Relaxed crystal structures

MnTi3N4 (Pm-3m), relaxed in r2SCAN:
{"group": "Pm-3m", "cell": {"a": 4.227}, "sites": [["Mn", "1a", 0, 0, 0], ["Ti", "3c", 0, 0.5, 0.5], ["N", "3d", 0.5, 0, 0], ["N", "1b", 0.5, 0.5, 0.5]]}
